Relaxed structures from a DFT study of an adatom of K on free-standing monolayer 1T-SnS2

They can include metastable forms and reference structures, such as a clean host or a free molecule. Learned potentials proposed many of the starting structures, and made any amorphous part.

A slab (KS72Sn36, charge +1), relaxed in r2SCAN+rVV10:
109
Lattice="21.931 0 0 -10.9655 18.9928 0 0 0 19" pbc="T T F"
S 1.843 1.048 6.801
S 5.502 1.061 6.801
S 9.143 1.057 6.819
S 12.785 1.059 6.816
S 16.43 1.066 6.795
S 20.092 1.05 6.799
S 0 4.214 6.806
S 3.662 4.218 6.803
S 7.319 4.221 6.81
S 10.966 4.22 6.819
S 14.614 4.225 6.816
S 18.27 4.222 6.81
S -1.83 7.387 6.816
S 1.827 7.384 6.807
S 5.487 7.384 6.805
S 9.142 7.379 6.81
S 12.794 7.382 6.819
S 16.445 7.388 6.823
S 7.316 10.547 6.803
S 10.97 10.531 6.801
S 14.62 10.55 6.826
S -3.66 10.555 6.83
S -0.004 10.554 6.819
S 3.657 10.553 6.807
S -5.488 13.72 6.833
S -1.833 13.719 6.83
S 1.826 13.719 6.816
S 5.489 13.72 6.806
S 9.152 13.707 6.801
S 12.789 13.705 6.814
S -7.303 16.892 6.814
S -3.654 16.883 6.825
S -0.003 16.884 6.823
S 3.652 16.887 6.809
S 7.31 16.895 6.798
S 10.971 16.88 6.799
Sn 0 0.015 8.233
Sn 18.24 0.021 8.246
Sn -9.124 15.819 8.242
Sn 9.125 15.819 8.231
Sn 3.69 0.02 8.254
Sn 7.324 0.005 8.284
Sn 10.965 0.001 8.289
Sn 14.606 0.004 8.273
Sn -1.833 3.175 8.268
Sn 1.836 3.176 8.265
Sn 5.495 3.175 8.271
Sn 9.143 3.168 8.286
Sn 12.79 3.167 8.287
Sn 16.438 3.176 8.274
Sn -3.656 6.334 8.283
Sn 0.001 6.335 8.275
Sn 3.658 6.335 8.269
Sn 7.313 6.329 8.276
Sn 10.966 6.326 8.286
Sn 14.62 6.33 8.289
Sn -5.48 9.493 8.296
Sn -1.826 9.496 8.289
Sn 1.828 9.497 8.276
Sn 5.481 9.492 8.27
Sn 9.135 9.481 8.272
Sn 12.796 9.482 8.285
Sn -7.304 12.65 8.291
Sn 7.306 12.649 8.264
Sn 10.966 12.62 8.255
Sn -3.651 12.659 8.3
Sn 0.001 12.66 8.289
Sn 3.652 12.659 8.274
Sn -5.469 15.828 8.291
Sn -1.823 15.827 8.295
Sn 1.824 15.826 8.283
Sn 5.472 15.828 8.266
S 0.001 2.094 9.727
S 3.654 2.105 9.734
S 7.306 2.112 9.749
S 14.626 2.107 9.747
S 18.279 2.101 9.733
S -1.824 5.269 9.744
S 1.829 5.271 9.739
S 5.48 5.276 9.742
S 0.005 8.437 9.748
S 3.658 8.44 9.74
S 7.309 8.443 9.742
S 10.962 8.444 9.75
S 1.834 11.605 9.748
S 5.488 11.608 9.738
S 9.141 11.61 9.734
S 12.782 11.611 9.748
S -7.329 14.782 9.748
S 3.663 14.772 9.744
S 7.326 14.78 9.726
S 10.963 14.784 9.727
S -9.149 17.935 9.729
S -5.492 17.945 9.748
S 5.493 17.939 9.732
S 9.152 17.932 9.723
S 10.966 2.111 9.757
S 9.134 5.278 9.752
S 12.793 5.275 9.757
S 16.451 5.272 9.752
S -3.652 8.438 9.758
S 14.619 8.441 9.76
S -5.487 11.608 9.766
S -1.824 11.605 9.762
S -3.659 14.774 9.766
S 0.004 14.771 9.758
S -1.829 17.939 9.76
S 1.833 17.936 9.752
K 10.981 16.878 12.205

A slab (KS72Sn36, charge +1), relaxed in r2SCAN+rVV10:
109
Lattice="21.931 0 0 -10.9655 18.9928 0 0 0 19" pbc="T T F"
S 1.844 1.065 6.802
S 5.495 1.064 6.814
S 9.142 1.057 6.825
S 12.791 1.057 6.826
S 16.437 1.064 6.816
S 20.088 1.065 6.803
S 0 4.21 6.83
S 3.669 4.227 6.815
S 7.319 4.226 6.819
S 10.966 4.222 6.823
S 14.614 4.225 6.821
S 18.263 4.227 6.816
S -1.827 7.383 6.831
S 1.828 7.383 6.831
S 5.486 7.388 6.825
S 9.14 7.386 6.823
S 12.793 7.386 6.823
S 16.446 7.388 6.826
S 7.311 10.549 6.825
S 10.966 10.543 6.819
S 14.622 10.549 6.825
S -3.655 10.552 6.832
S 0.001 10.551 6.835
S 3.656 10.552 6.832
S -5.485 13.719 6.83
S -1.828 13.718 6.834
S 1.829 13.718 6.835
S 5.486 13.719 6.831
S 9.14 13.703 6.815
S 12.792 13.703 6.814
S -7.319 16.889 6.829
S -3.657 16.884 6.83
S 0.001 16.883 6.832
S 3.659 16.885 6.831
S 7.321 16.889 6.83
S 10.966 16.865 6.802
Sn 0.001 0 8.196
Sn 3.683 0.012 8.266
Sn 7.323 0.002 8.289
Sn 10.966 0.001 8.295
Sn 14.609 0.002 8.291
Sn 18.249 0.012 8.268
Sn 1.852 3.184 8.266
Sn 5.503 3.177 8.281
Sn 9.145 3.169 8.29
Sn 12.788 3.169 8.291
Sn 16.43 3.177 8.283
Sn 20.081 3.184 8.268
Sn -3.662 6.341 8.291
Sn 0.001 6.34 8.295
Sn 3.663 6.341 8.29
Sn 7.317 6.335 8.29
Sn 10.966 6.331 8.291
Sn 14.616 6.335 8.291
Sn -5.482 9.496 8.295
Sn -1.827 9.5 8.298
Sn 1.828 9.5 8.298
Sn 5.484 9.497 8.294
Sn 9.138 9.49 8.289
Sn 12.794 9.49 8.29
Sn 10.966 12.64 8.281
Sn -7.305 12.651 8.289
Sn -3.652 12.661 8.298
Sn 0.001 12.662 8.301
Sn 3.653 12.661 8.299
Sn 7.306 12.651 8.29
Sn -5.475 15.824 8.294
Sn -1.824 15.826 8.298
Sn 1.826 15.826 8.299
Sn 5.476 15.824 8.295
Sn 9.135 15.798 8.267
Sn 12.798 15.798 8.266
S 0.001 2.089 9.727
S 3.65 2.107 9.744
S 18.283 2.107 9.745
S 10.966 14.78 9.744
S -9.156 17.949 9.727
S 9.158 17.949 9.728
S 7.308 2.111 9.755
S 10.966 2.111 9.76
S 14.624 2.111 9.757
S -1.827 5.265 9.754
S 1.829 5.265 9.753
S 5.483 5.274 9.755
S 9.138 5.276 9.758
S 12.794 5.276 9.759
S 16.45 5.274 9.757
S -3.654 8.44 9.764
S 0.001 8.438 9.766
S 3.656 8.44 9.763
S 7.311 8.442 9.76
S 10.966 8.442 9.758
S 14.621 8.442 9.76
S -5.484 11.609 9.763
S -1.828 11.607 9.767
S 1.829 11.607 9.768
S 5.485 11.608 9.763
S 9.141 11.609 9.755
S 12.792 11.609 9.755
S -7.32 14.778 9.753
S -3.658 14.775 9.765
S 0.001 14.773 9.767
S 3.659 14.774 9.766
S 7.321 14.777 9.754
S -5.492 17.944 9.753
S -1.829 17.939 9.763
S 1.83 17.939 9.764
S 5.493 17.944 9.754
K -0.002 0.002 12.198

A slab (KS72Sn36, net moment 1 μB), relaxed in r2SCAN+rVV10:
109
Lattice="21.931 0 0 -10.9655 18.9928 0 0 0 19" pbc="T T F"
S 1.862 1.074 6.86
S 5.491 1.071 6.891
S 9.152 1.064 6.914
S 12.78 1.064 6.913
S 16.441 1.072 6.888
S 20.071 1.076 6.858
S 0.001 4.216 6.899
S 3.674 4.221 6.89
S 7.323 4.228 6.911
S 10.966 4.215 6.919
S 14.61 4.228 6.91
S 18.259 4.22 6.89
S -1.819 7.391 6.91
S 1.821 7.391 6.911
S 5.496 7.394 6.915
S 9.134 7.39 6.919
S 12.799 7.39 6.919
S 16.436 7.394 6.914
S 0.001 10.542 6.917
S 3.657 10.55 6.917
S 7.311 10.536 6.914
S 10.966 10.539 6.91
S 14.622 10.537 6.914
S -3.656 10.551 6.918
S -5.475 13.722 6.91
S -1.835 13.722 6.916
S 1.836 13.722 6.916
S 5.475 13.721 6.909
S 9.148 13.702 6.888
S 12.784 13.702 6.889
S 10.966 16.844 6.857
S -7.313 16.886 6.898
S -3.654 16.874 6.91
S 0 16.885 6.916
S 3.656 16.874 6.909
S 7.313 16.884 6.897
Sn 0 0 8.244
Sn 3.683 0.012 8.335
Sn 18.249 0.012 8.331
Sn 1.852 3.183 8.333
Sn 20.08 3.183 8.335
Sn 9.135 15.798 8.331
Sn 12.797 15.797 8.331
Sn 7.322 0.002 8.374
Sn 10.966 0 8.383
Sn 14.611 0.002 8.372
Sn 5.502 3.176 8.364
Sn 9.144 3.168 8.386
Sn 12.789 3.168 8.384
Sn 16.431 3.176 8.364
Sn -3.661 6.34 8.374
Sn 0.001 6.338 8.373
Sn 3.662 6.34 8.376
Sn 7.316 6.335 8.385
Sn 10.967 6.332 8.389
Sn 14.617 6.335 8.385
Sn -5.482 9.497 8.384
Sn -1.827 9.499 8.382
Sn 1.828 9.499 8.382
Sn 5.483 9.497 8.385
Sn 9.138 9.492 8.385
Sn 12.795 9.492 8.385
Sn 10.966 12.642 8.364
Sn -7.305 12.652 8.375
Sn -3.652 12.661 8.382
Sn 0.001 12.662 8.384
Sn 3.654 12.66 8.381
Sn 7.306 12.652 8.372
Sn -5.476 15.824 8.372
Sn -1.825 15.827 8.381
Sn 1.826 15.827 8.38
Sn 5.476 15.824 8.373
S 0.001 2.106 9.791
S 3.645 2.105 9.818
S 7.305 2.12 9.845
S 14.627 2.12 9.844
S 18.287 2.104 9.816
S -1.818 5.256 9.833
S 1.819 5.254 9.833
S 5.489 5.266 9.846
S 16.444 5.266 9.845
S 0.001 8.436 9.849
S 9.149 11.608 9.845
S 12.783 11.607 9.845
S -7.323 14.792 9.832
S -3.66 14.776 9.848
S 3.66 14.775 9.847
S 7.325 14.791 9.831
S 10.966 14.785 9.815
S -9.142 17.938 9.79
S -5.505 17.94 9.832
S 1.824 17.934 9.849
S 5.506 17.941 9.831
S 9.141 17.939 9.789
S 10.967 2.109 9.853
S 9.13 5.271 9.856
S 12.803 5.271 9.856
S -3.653 8.448 9.851
S 3.654 8.448 9.852
S 7.31 8.443 9.854
S 14.623 8.443 9.854
S 10.967 8.452 9.856
S -5.476 11.605 9.851
S -1.834 11.603 9.853
S 1.836 11.603 9.852
S 5.477 11.605 9.85
S 0.001 14.782 9.852
S -1.822 17.934 9.85
K -0.001 -0.001 12.143

A slab (KS72Sn36, net moment 1 μB), relaxed in r2SCAN+rVV10:
109
Lattice="21.931 0 0 -10.9655 18.9928 0 0 0 19" pbc="T T F"
S 1.843 1.046 6.877
S 9.143 1.048 6.896
S 5.506 1.068 6.879
S 12.786 1.057 6.894
S 16.426 1.059 6.872
S 20.091 1.059 6.875
S -0.01 4.224 6.9
S 3.669 4.229 6.898
S 7.307 4.228 6.896
S 10.973 4.224 6.895
S 14.608 4.229 6.894
S 18.281 4.23 6.897
S -1.828 7.378 6.912
S 1.828 7.386 6.912
S 5.481 7.376 6.904
S 9.137 7.379 6.894
S 12.794 7.371 6.895
S 16.449 7.387 6.907
S 7.316 10.55 6.893
S 10.958 10.531 6.874
S -3.662 10.555 6.913
S 0.007 10.555 6.915
S 3.645 10.555 6.909
S 14.632 10.551 6.898
S -5.484 13.706 6.901
S -1.828 13.717 6.912
S 1.826 13.706 6.909
S 5.482 13.716 6.895
S 9.143 13.685 6.865
S 12.79 13.702 6.876
S -7.309 16.9 6.877
S -3.641 16.889 6.898
S -0.009 16.885 6.904
S 3.657 16.887 6.893
S 7.285 16.902 6.865
S 10.984 16.894 6.856
Sn 0.001 0.017 8.301
Sn 3.694 0.022 8.326
Sn 18.239 0.02 8.318
Sn 10.965 12.62 8.321
Sn -9.123 15.818 8.298
Sn 9.123 15.818 8.282
Sn 7.325 0.004 8.361
Sn 10.966 0.001 8.368
Sn 14.607 0.003 8.354
Sn -1.834 3.175 8.358
Sn 1.835 3.175 8.357
Sn 5.494 3.175 8.361
Sn 9.142 3.167 8.365
Sn 12.79 3.167 8.363
Sn 16.438 3.175 8.357
Sn -3.657 6.334 8.374
Sn 0 6.334 8.376
Sn 3.657 6.334 8.374
Sn 7.312 6.33 8.368
Sn 10.966 6.326 8.364
Sn 14.62 6.33 8.368
Sn -5.481 9.493 8.375
Sn -1.827 9.497 8.382
Sn 1.827 9.496 8.38
Sn 5.48 9.493 8.371
Sn 9.135 9.482 8.355
Sn 12.796 9.482 8.358
Sn -7.304 12.651 8.359
Sn -3.652 12.66 8.377
Sn 0 12.661 8.38
Sn 3.651 12.659 8.374
Sn 7.304 12.651 8.35
Sn -5.47 15.828 8.359
Sn -1.824 15.827 8.374
Sn 1.824 15.827 8.37
Sn 5.471 15.827 8.351
S -0.009 2.082 9.813
S 3.666 2.095 9.821
S 7.303 2.105 9.831
S 10.975 2.107 9.835
S 14.614 2.103 9.827
S 18.285 2.093 9.816
S -1.828 5.267 9.84
S 1.829 5.277 9.841
S 5.484 5.273 9.837
S 9.14 5.284 9.835
S 12.792 5.275 9.834
S 16.448 5.281 9.838
S -3.665 8.435 9.848
S 0.008 8.434 9.85
S 3.65 8.436 9.846
S 7.322 8.439 9.836
S 10.956 8.438 9.828
S 14.625 8.438 9.838
S -5.49 11.611 9.84
S 1.83 11.608 9.848
S 5.492 11.62 9.836
S 9.146 11.613 9.812
S 12.783 11.622 9.818
S -7.342 14.779 9.813
S -3.653 14.772 9.841
S -0.007 14.77 9.845
S 3.672 14.773 9.836
S 7.32 14.777 9.804
S 10.975 14.776 9.787
S -9.147 17.931 9.792
S -1.829 17.939 9.837
S 1.832 17.949 9.835
S 5.493 17.942 9.811
S 9.145 17.945 9.786
S -5.49 17.955 9.822
S -1.829 11.617 9.85
K 10.948 16.88 12.144

A slab (KS72Sn36, net moment 1 μB), relaxed in r2SCAN+rVV10:
109
Lattice="21.931 0 0 -10.9655 18.9928 0 0 0 19" pbc="T T F"
S 1.839 1.059 6.845
S 10.975 16.865 6.849
S 5.507 1.069 6.878
S 9.138 1.053 6.9
S 12.793 1.06 6.901
S 16.425 1.059 6.88
S 20.09 1.071 6.852
S -0.011 4.212 6.886
S 3.682 4.235 6.877
S 7.315 4.225 6.894
S 10.972 4.226 6.903
S 14.605 4.223 6.897
S 18.265 4.233 6.883
S -1.836 7.38 6.901
S 1.833 7.388 6.899
S 5.481 7.384 6.898
S 9.144 7.388 6.902
S 12.787 7.38 6.903
S 16.448 7.39 6.903
S -3.664 10.548 6.906
S 3.646 10.548 6.902
S 7.315 10.55 6.899
S 10.958 10.539 6.895
S 14.626 10.55 6.902
S 0.003 10.554 6.906
S -5.49 13.711 6.9
S -1.826 13.719 6.907
S 1.819 13.711 6.904
S 5.485 13.718 6.898
S 9.13 13.691 6.876
S 12.797 13.699 6.88
S -7.324 16.883 6.886
S -3.649 16.888 6.9
S -0.009 16.88 6.904
S 3.659 16.886 6.899
S 7.303 16.881 6.883
Sn 0 0 8.234
Sn 3.683 0.015 8.322
Sn 18.247 0.009 8.323
Sn 1.855 3.183 8.319
Sn 20.081 3.183 8.326
Sn 9.132 15.797 8.319
Sn 12.797 15.798 8.324
Sn 7.322 0.003 8.362
Sn 10.965 0.001 8.37
Sn 14.608 0 8.362
Sn 5.502 3.176 8.351
Sn 9.145 3.169 8.369
Sn 12.789 3.168 8.37
Sn 16.432 3.174 8.357
Sn -3.661 6.339 8.365
Sn 0.002 6.336 8.362
Sn 3.663 6.34 8.362
Sn 7.317 6.335 8.368
Sn 10.966 6.332 8.373
Sn 14.617 6.333 8.371
Sn -5.483 9.496 8.372
Sn -1.828 9.498 8.372
Sn 1.827 9.498 8.37
Sn 5.483 9.496 8.368
Sn 9.137 9.491 8.368
Sn 12.794 9.491 8.37
Sn 10.965 12.643 8.354
Sn -7.306 12.652 8.364
Sn -3.654 12.662 8.372
Sn -0.001 12.662 8.373
Sn 3.651 12.66 8.368
Sn 7.304 12.651 8.36
Sn -5.478 15.827 8.361
Sn -1.826 15.826 8.371
Sn 1.824 15.825 8.37
Sn 5.475 15.823 8.361
S -0.005 2.085 9.777
S 3.657 2.11 9.808
S 7.302 2.109 9.83
S 10.975 2.113 9.841
S 14.619 2.104 9.832
S 18.296 2.107 9.81
S -1.831 5.257 9.822
S 1.836 5.266 9.82
S 5.478 5.27 9.829
S 9.144 5.282 9.84
S 12.791 5.273 9.84
S 16.457 5.278 9.834
S -3.659 8.435 9.84
S 0.009 8.437 9.838
S 3.649 8.435 9.836
S 7.318 8.445 9.839
S 10.96 8.441 9.84
S 14.628 8.444 9.841
S -5.489 11.607 9.839
S -1.823 11.612 9.842
S 1.825 11.604 9.839
S 5.491 11.613 9.837
S 9.134 11.61 9.829
S 12.797 11.616 9.832
S -7.33 14.778 9.821
S -3.654 14.779 9.839
S -0.006 14.77 9.841
S 3.667 14.777 9.837
S 7.316 14.776 9.818
S 10.974 14.788 9.808
S -9.163 17.946 9.777
S -1.835 17.937 9.838
S 1.836 17.943 9.839
S 5.49 17.94 9.82
S -5.489 17.953 9.821
S 9.162 17.953 9.776
K 10.951 18.989 12.155

A slab (KS72Sn36, net moment 1 μB), relaxed in r2SCAN+rVV10:
109
Lattice="21.931 0 0 -10.9655 18.9928 0 0 0 19" pbc="T T F"
S 1.831 1.069 6.866
S 5.521 1.076 6.879
S 9.14 1.064 6.912
S 12.793 1.062 6.912
S 16.411 1.076 6.879
S 20.101 1.068 6.865
S 0.002 4.211 6.9
S 3.663 4.227 6.904
S 7.32 4.217 6.912
S 10.965 4.219 6.917
S 14.614 4.215 6.909
S 18.268 4.226 6.9
S -1.834 7.394 6.918
S 1.837 7.394 6.922
S 5.476 7.392 6.92
S 9.144 7.381 6.912
S 12.785 7.382 6.909
S 16.456 7.39 6.913
S -3.651 10.541 6.919
S 3.655 10.54 6.925
S 7.307 10.541 6.907
S 10.965 10.508 6.88
S 14.622 10.541 6.901
S 0.001 10.551 6.93
S -5.49 13.722 6.901
S -1.816 13.72 6.922
S 1.818 13.721 6.924
S 5.49 13.721 6.906
S 9.127 13.708 6.87
S 12.804 13.707 6.866
S -7.295 16.877 6.866
S -3.645 16.884 6.904
S 0.002 16.873 6.919
S 3.645 16.883 6.907
S 7.297 16.875 6.869
S 10.965 16.881 6.854
Sn 0.001 0.018 8.288
Sn 3.693 0.021 8.314
Sn 18.239 0.021 8.315
Sn 10.966 12.619 8.316
Sn -9.121 15.818 8.288
Sn 9.123 15.818 8.292
Sn 7.325 0.004 8.368
Sn 10.966 0 8.387
Sn 14.607 0.003 8.369
Sn -1.834 3.176 8.353
Sn 1.836 3.175 8.356
Sn 5.494 3.175 8.368
Sn 9.143 3.167 8.386
Sn 12.791 3.167 8.384
Sn 16.439 3.175 8.365
Sn -3.655 6.334 8.379
Sn 0.001 6.334 8.382
Sn 3.657 6.335 8.385
Sn 7.312 6.33 8.387
Sn 10.966 6.326 8.384
Sn 14.621 6.33 8.381
Sn -5.479 9.493 8.379
Sn -1.826 9.497 8.392
Sn 1.827 9.497 8.396
Sn 5.48 9.493 8.387
Sn 9.135 9.482 8.37
Sn 12.797 9.482 8.366
Sn -7.304 12.65 8.355
Sn -3.651 12.66 8.383
Sn 0.001 12.66 8.396
Sn 3.653 12.66 8.388
Sn 7.305 12.65 8.361
Sn -5.469 15.828 8.356
Sn -1.823 15.826 8.384
Sn 1.824 15.826 8.387
Sn 5.47 15.828 8.36
S 0.001 2.086 9.804
S 3.654 2.11 9.819
S 7.307 2.108 9.842
S 14.628 2.109 9.84
S 18.279 2.112 9.817
S -1.836 5.259 9.843
S 1.836 5.258 9.846
S 16.459 5.266 9.846
S 10.968 8.447 9.841
S 14.618 8.454 9.846
S -5.501 11.607 9.844
S 9.139 11.608 9.822
S 12.796 11.607 9.818
S -7.331 14.785 9.805
S -3.666 14.788 9.846
S 7.334 14.786 9.809
S 10.967 14.795 9.782
S -9.156 17.926 9.779
S -5.483 17.935 9.819
S 5.485 17.937 9.821
S 9.16 17.925 9.782
S 10.966 2.12 9.855
S 5.474 5.265 9.851
S 9.147 5.27 9.856
S 12.788 5.272 9.853
S -3.656 8.44 9.853
S -0.001 8.445 9.861
S 3.657 8.44 9.86
S 7.315 8.454 9.853
S -1.824 11.602 9.861
S 1.823 11.603 9.865
S 5.502 11.606 9.851
S 0 14.774 9.859
S 3.665 14.788 9.85
S -1.84 17.934 9.851
S 1.842 17.934 9.852
K 10.966 16.884 12.146

A slab (KS72Sn36, charge +1), relaxed in HSE06:
109
Lattice="21.9573 0 0 -10.9787 19.0156 0 0 0 19" pbc="T T F"
S 1.847 1.067 6.807
S 5.503 1.065 6.826
S 9.153 1.058 6.844
S 12.805 1.058 6.844
S 16.454 1.065 6.828
S 20.11 1.066 6.808
S 0 4.216 6.84
S 3.674 4.233 6.826
S 7.329 4.231 6.836
S 10.979 4.227 6.842
S 14.629 4.231 6.836
S 18.283 4.233 6.826
S -1.83 7.394 6.847
S 1.83 7.394 6.848
S 5.493 7.398 6.844
S 9.151 7.394 6.842
S 12.807 7.394 6.842
S 16.465 7.398 6.843
S 7.319 10.56 6.845
S 10.979 10.553 6.836
S 14.639 10.56 6.843
S -5.49 13.734 6.848
S 9.15 13.717 6.828
S 12.808 13.717 6.827
S -7.328 16.907 6.84
S -3.66 16.904 6.849
S 3.662 16.903 6.85
S 7.328 16.908 6.842
S 10.978 16.883 6.808
S -3.659 10.565 6.853
S 0 10.564 6.857
S 3.66 10.565 6.854
S -1.829 13.734 6.858
S 1.83 13.734 6.858
S 5.491 13.735 6.85
S 0.001 16.902 6.854
Sn 0 0 8.182
Sn 3.687 0.012 8.259
Sn 7.331 0.002 8.29
Sn 10.979 0 8.299
Sn 14.627 0.002 8.291
Sn 18.271 0.012 8.261
Sn 1.854 3.187 8.259
Sn 5.509 3.181 8.278
Sn 9.155 3.172 8.293
Sn 12.803 3.172 8.293
Sn 16.449 3.181 8.278
Sn 20.104 3.187 8.26
Sn -3.667 6.348 8.289
Sn 0 6.347 8.293
Sn 3.667 6.348 8.29
Sn 7.325 6.342 8.293
Sn 10.979 6.338 8.295
Sn 14.633 6.342 8.292
Sn -5.489 9.508 8.298
Sn -1.83 9.511 8.303
Sn 1.83 9.511 8.304
Sn 5.49 9.508 8.299
Sn 9.149 9.501 8.293
Sn 12.809 9.501 8.292
Sn -7.314 12.666 8.29
Sn -3.657 12.676 8.304
Sn 0 12.677 8.31
Sn 3.657 12.676 8.305
Sn 7.315 12.666 8.292
Sn 10.979 12.654 8.279
Sn -5.482 15.842 8.294
Sn -1.827 15.845 8.305
Sn 1.827 15.845 8.305
Sn 5.483 15.842 8.296
Sn 9.146 15.817 8.261
Sn 12.812 15.816 8.259
S 0 2.088 9.703
S 3.652 2.109 9.721
S 7.315 2.114 9.74
S 10.979 2.114 9.748
S 14.643 2.114 9.74
S 18.305 2.109 9.723
S -1.83 5.268 9.735
S 1.83 5.268 9.734
S 5.488 5.278 9.739
S 9.148 5.282 9.746
S 12.81 5.282 9.745
S 16.47 5.278 9.739
S 7.32 8.451 9.748
S 10.979 8.452 9.746
S 14.638 8.451 9.747
S 9.153 11.624 9.741
S 12.806 11.624 9.74
S -7.331 14.796 9.735
S 7.332 14.797 9.737
S 10.98 14.799 9.723
S -9.17 17.972 9.702
S -5.501 17.967 9.735
S 5.502 17.967 9.737
S 9.172 17.973 9.704
S -3.66 8.447 9.75
S 0 8.445 9.753
S 3.66 8.447 9.751
S -5.493 11.622 9.751
S -1.831 11.619 9.759
S 1.831 11.619 9.759
S 5.493 11.622 9.752
S -3.665 14.793 9.754
S 0 14.792 9.76
S 3.665 14.793 9.755
S -1.833 17.961 9.752
S 1.833 17.962 9.752
K 0.012 0.003 12.193

A slab (KS72Sn36, charge +1), relaxed in HSE06:
109
Lattice="21.9573 0 0 -10.9787 19.0156 0 0 0 19" pbc="T T F"
S 1.841 1.054 6.817
S 5.506 1.067 6.804
S 9.155 1.058 6.814
S 12.807 1.057 6.817
S 16.453 1.065 6.812
S 20.115 1.053 6.822
S 0 4.219 6.833
S 3.661 4.227 6.827
S 7.323 4.23 6.818
S 10.98 4.225 6.815
S 14.637 4.227 6.817
S 18.297 4.224 6.827
S -1.827 7.392 6.834
S 1.83 7.393 6.837
S 5.489 7.395 6.831
S 9.148 7.39 6.818
S 12.81 7.389 6.814
S 16.47 7.393 6.823
S 10.978 10.544 6.805
S -3.658 10.564 6.828
S 0.002 10.563 6.836
S 3.661 10.565 6.837
S 7.319 10.562 6.827
S 14.638 10.561 6.817
S -5.493 13.736 6.822
S -1.828 13.732 6.829
S 1.834 13.733 6.835
S 5.495 13.737 6.834
S 9.157 13.725 6.819
S 12.799 13.724 6.812
S -7.316 16.916 6.812
S -3.657 16.904 6.817
S 0.003 16.902 6.824
S 3.661 16.904 6.827
S 7.316 16.916 6.822
S 10.977 16.904 6.808
Sn 0.001 0.014 8.232
Sn 3.696 0.02 8.244
Sn 10.98 12.635 8.245
Sn -9.135 15.838 8.225
Sn 9.137 15.839 8.233
Sn 7.335 0.004 8.262
Sn 10.98 0.001 8.269
Sn 14.625 0.004 8.27
Sn 18.263 0.02 8.254
Sn -1.836 3.18 8.276
Sn 1.837 3.18 8.274
Sn 5.502 3.179 8.267
Sn 9.154 3.171 8.267
Sn 12.805 3.171 8.267
Sn 16.457 3.179 8.269
Sn -3.66 6.342 8.278
Sn 0.001 6.343 8.286
Sn 3.662 6.342 8.283
Sn 7.321 6.337 8.274
Sn 10.98 6.334 8.266
Sn 14.638 6.337 8.269
Sn -5.486 9.504 8.272
Sn -1.828 9.508 8.284
Sn 1.83 9.508 8.289
Sn 5.488 9.504 8.283
Sn 9.147 9.493 8.268
Sn 12.812 9.492 8.262
Sn -7.312 12.665 8.264
Sn -3.655 12.674 8.276
Sn 0.001 12.676 8.284
Sn 3.657 12.675 8.286
Sn 7.314 12.666 8.275
Sn -5.475 15.846 8.264
Sn -1.824 15.845 8.273
Sn 1.827 15.845 8.279
Sn 5.478 15.846 8.277
S 0.001 2.094 9.716
S 3.663 2.103 9.716
S 7.32 2.111 9.717
S 10.979 2.113 9.72
S 14.639 2.113 9.721
S 18.297 2.105 9.721
S -1.831 5.277 9.734
S 1.83 5.276 9.734
S 5.491 5.278 9.728
S 9.152 5.281 9.721
S 12.809 5.282 9.719
S 16.467 5.281 9.725
S -0.001 8.45 9.739
S -3.662 8.451 9.731
S 3.661 8.45 9.738
S 7.323 8.451 9.729
S 10.982 8.451 9.717
S 14.637 8.452 9.72
S -5.494 11.623 9.724
S -1.832 11.622 9.733
S 1.831 11.622 9.739
S 5.495 11.623 9.735
S 9.16 11.623 9.717
S 12.803 11.623 9.711
S -7.333 14.798 9.706
S -3.664 14.792 9.724
S -0.001 14.792 9.731
S 3.663 14.793 9.734
S 7.337 14.799 9.717
S 10.982 14.804 9.705
S -9.158 17.951 9.704
S -5.494 17.963 9.711
S -1.831 17.96 9.721
S 1.831 17.961 9.726
S 5.496 17.965 9.722
S 9.164 17.951 9.711
K 11.002 16.899 12.196
